Relaxed surfaces of ThNi2Si2 (P4/nmm)

Miller indices refer to the conventional cell with roughly a = 4.1 Å, c = 9.5 Å. A slab's termination, or an adsorbate's site, needn't be the most stable one. Unless it was free, the lattice is the bulk crystal's, which may come from another functional.

A (112) slab (20 Ni, 20 Si and 10 Th atoms), relaxed in r2SCAN:
50
Lattice="5.7264 0 0 0 11.1095 0 0 0 26.6992" pbc="T T F"
Si 0 9.951 7.974
Ni 0 4.168 8.199
Th 2.863 10.88 8.441
Si 1.644 2.6 8.474
Si 4.083 2.6 8.474
Th 2.863 5.518 8.531
Ni 1.277 8.196 8.638
Ni 4.45 8.196 8.638
Ni 0 0.975 8.868
Si 0 6.334 9.022
Si 2.863 8.44 10.267
Ni 2.863 2.893 10.433
Si 1.374 1.174 10.808
Si 4.352 1.174 10.808
Th 0 3.956 10.908
Ni 1.424 6.697 10.876
Ni 4.302 6.697 10.876
Th 0 9.466 10.999
Ni 2.863 10.573 11.396
Si 2.863 4.946 11.52
Ni 0 1.322 12.7
Si 0 6.974 12.756
Ni 1.425 5.206 13.35
Ni 4.301 5.206 13.35
Th 2.863 7.944 13.336
Si 1.541 10.761 13.35
Si 4.185 10.761 13.35
Th 2.863 2.468 13.363
Si 0 3.439 13.944
Ni 0 9.09 13.999
Si 2.863 5.466 15.18
Ni 2.863 10.949 15.303
Th 0 0.946 15.7
Ni 1.424 3.715 15.823
Ni 4.302 3.715 15.823
Th 0 6.456 15.791
Si 1.374 9.238 15.891
Si 4.352 9.238 15.891
Ni 2.863 7.52 16.267
Si 2.863 1.972 16.433
Si 0 4.078 17.677
Ni 0 9.438 17.831
Ni 1.277 2.216 18.062
Ni 4.45 2.216 18.062
Th 2.863 4.894 18.168
Si 1.644 7.812 18.225
Si 4.083 7.812 18.225
Th 2.863 10.642 18.258
Ni 0 6.244 18.5
Si 0 0.461 18.725

A (100) slab (12 Ni, 12 Si and 6 Th atoms), relaxed in r2SCAN:
30
Lattice="4.0492 0 0 0 9.5199 0 0 0 25.7429" pbc="T T F"
Si 1.012 1.085 7.793
Ni 1.012 3.607 7.841
Si 3.037 4.819 7.76
Th 1.012 7.202 7.884
Ni 3.037 0.045 8.089
Th 3.037 2.362 9.758
Si 1.012 4.791 9.778
Ni 3.037 5.936 9.843
Si 3.037 8.268 9.935
Ni 1.012 9.473 9.862
Si 1.012 1.21 11.83
Ni 1.012 3.624 11.801
Ni 3.037 0.002 11.882
Si 3.037 4.772 11.86
Th 1.012 7.142 11.908
Th 3.037 2.378 13.835
Si 1.012 4.748 13.883
Ni 3.037 5.896 13.942
Si 3.037 8.31 13.913
Ni 1.012 9.518 13.861
Si 1.012 1.252 15.808
Ni 3.037 0.047 15.881
Ni 1.012 3.584 15.9
Si 3.037 4.729 15.964
Th 1.012 7.158 15.985
Ni 1.012 9.475 17.654
Th 3.037 2.318 17.858
Ni 3.037 5.913 17.902
Si 1.012 4.701 17.983
Si 3.037 8.435 17.95

A (103) slab (20 Ni, 20 Si and 10 Th atoms), relaxed in r2SCAN:
50
Lattice="4.0492 0 0 0 15.4334 0 0 0 26.8595" pbc="T T F"
Si 3.037 2.146 7.912
Si 1.012 7.497 8.247
Ni 1.012 9.772 8.188
Ni 3.037 15.288 8.292
Th 3.037 5.209 8.53
Th 1.012 12.982 8.537
Ni 1.012 2.95 8.732
Si 3.037 10.641 8.707
Si 1.012 0.647 8.873
Ni 3.037 8.296 8.991
Ni 1.012 6.619 10.373
Si 3.037 14.381 10.351
Si 1.012 4.332 10.616
Ni 3.037 12.086 10.636
Th 1.012 9.729 10.929
Th 3.037 2.039 11
Si 3.037 7.396 11.22
Ni 1.012 15.134 11.16
Ni 3.037 5.076 11.56
Si 1.012 12.82 11.571
Ni 1.012 3.48 12.805
Si 3.037 11.207 12.803
Si 1.012 1.138 13.104
Ni 3.037 8.887 13.123
Th 1.012 6.523 13.4
Th 3.037 14.281 13.46
Ni 1.012 11.917 13.736
Si 3.037 4.232 13.756
Ni 3.037 1.89 14.055
Si 1.012 9.597 14.056
Ni 1.012 0.295 15.299
Si 3.037 7.983 15.288
Si 1.012 13.407 15.639
Ni 3.037 5.669 15.699
Th 1.012 3.331 15.86
Th 3.037 11.075 15.93
Si 3.037 1.039 16.244
Ni 1.012 8.718 16.223
Si 1.012 6.422 16.508
Ni 3.037 14.185 16.487
Ni 1.012 12.508 17.868
Si 3.037 4.723 17.987
Ni 3.037 2.42 18.128
Si 1.012 10.162 18.152
Th 1.012 0.161 18.329
Th 3.037 7.821 18.322
Ni 1.012 5.516 18.567
Si 3.037 13.306 18.613
Ni 3.037 11.032 18.671
Si 1.012 3.224 18.947

A (111) slab (32 Ni, 32 Si and 16 Th atoms), relaxed in r2SCAN:
80
Lattice="10.3453 0 0 -3.1697 11.0054 0 0 0 26.5875" pbc="T T F"
Si 3.183 2.225 8.058
Si 0.715 10.82 8.057
Si 8.673 5.497 8.236
Si 6.967 10.919 8.263
Th 0.199 3.022 8.537
Th -1.384 8.555 8.526
Ni 1.843 0.528 8.843
Ni 0.381 6.069 8.928
Ni 7.618 3.879 9.43
Ni 6.882 6.333 9.388
Ni 5.975 9.258 9.418
Ni 8.452 0.775 9.458
Ni 3.533 3.927 9.558
Ni 1.906 9.559 9.561
Th 5.611 1.618 9.852
Th 3.87 7.07 9.87
Si 5.631 4.637 10.264
Si 4.05 10.07 10.299
Si 1.661 4.937 10.423
Si 0.864 7.706 10.425
Si 2.409 2.112 10.48
Si -0.006 10.5 10.481
Si 8.673 2.504 10.934
Si 7.095 7.996 10.933
Th 0.195 0.054 11.337
Th -1.345 5.574 11.314
Ni 0.568 3.141 11.521
Ni -1.012 8.65 11.523
Ni 7.571 0.679 11.993
Ni 6.768 3.457 11.972
Ni 5.973 6.206 11.962
Ni 5.193 8.922 11.983
Ni 3.448 0.995 12.2
Ni 1.859 6.492 12.183
Th 3.792 4.068 12.593
Th 2.196 9.575 12.597
Si 5.646 1.623 12.913
Si 4.052 7.128 12.886
Si 1.591 1.977 13.303
Si 0.83 4.679 13.285
Si 0.023 7.48 13.284
Si -0.772 10.182 13.303
Si 7.121 5.033 13.674
Si 5.544 10.534 13.701
Th 8.974 2.588 13.994
Th 7.4 8.087 13.99
Ni 0.562 0.164 14.405
Ni -1.027 5.661 14.387
Ni 6.793 0.451 14.626
Ni 5.998 3.199 14.616
Ni 5.195 5.977 14.594
Ni 4.403 8.739 14.604
Ni 1.853 3.516 15.067
Ni 0.263 9.012 15.065
Th 3.766 1.082 15.274
Th 2.226 6.602 15.25
Si 4.093 4.153 15.653
Si 2.502 9.665 15.655
Si 0.012 4.544 16.108
Si -0.743 7.162 16.107
Si 0.76 1.719 16.164
Si -1.612 9.956 16.162
Si 7.136 2.02 16.323
Si 5.547 7.592 16.289
Th 7.156 5.038 16.736
Th 5.726 10.592 16.718
Ni 9.234 2.73 17.029
Ni 7.69 8.103 17.026
Ni 4.315 5.881 17.129
Ni 5.884 0.324 17.199
Ni 5.148 2.777 17.158
Ni 3.622 8.404 17.169
Ni 2.04 0.588 17.659
Ni 0.578 6.128 17.745
Th 2.222 3.635 18.051
Th 0.635 9.107 18.062
Si 2.629 6.742 18.324
Si 4.093 1.159 18.352
Si -0.762 4.431 18.529
Si -1.463 6.842 18.531
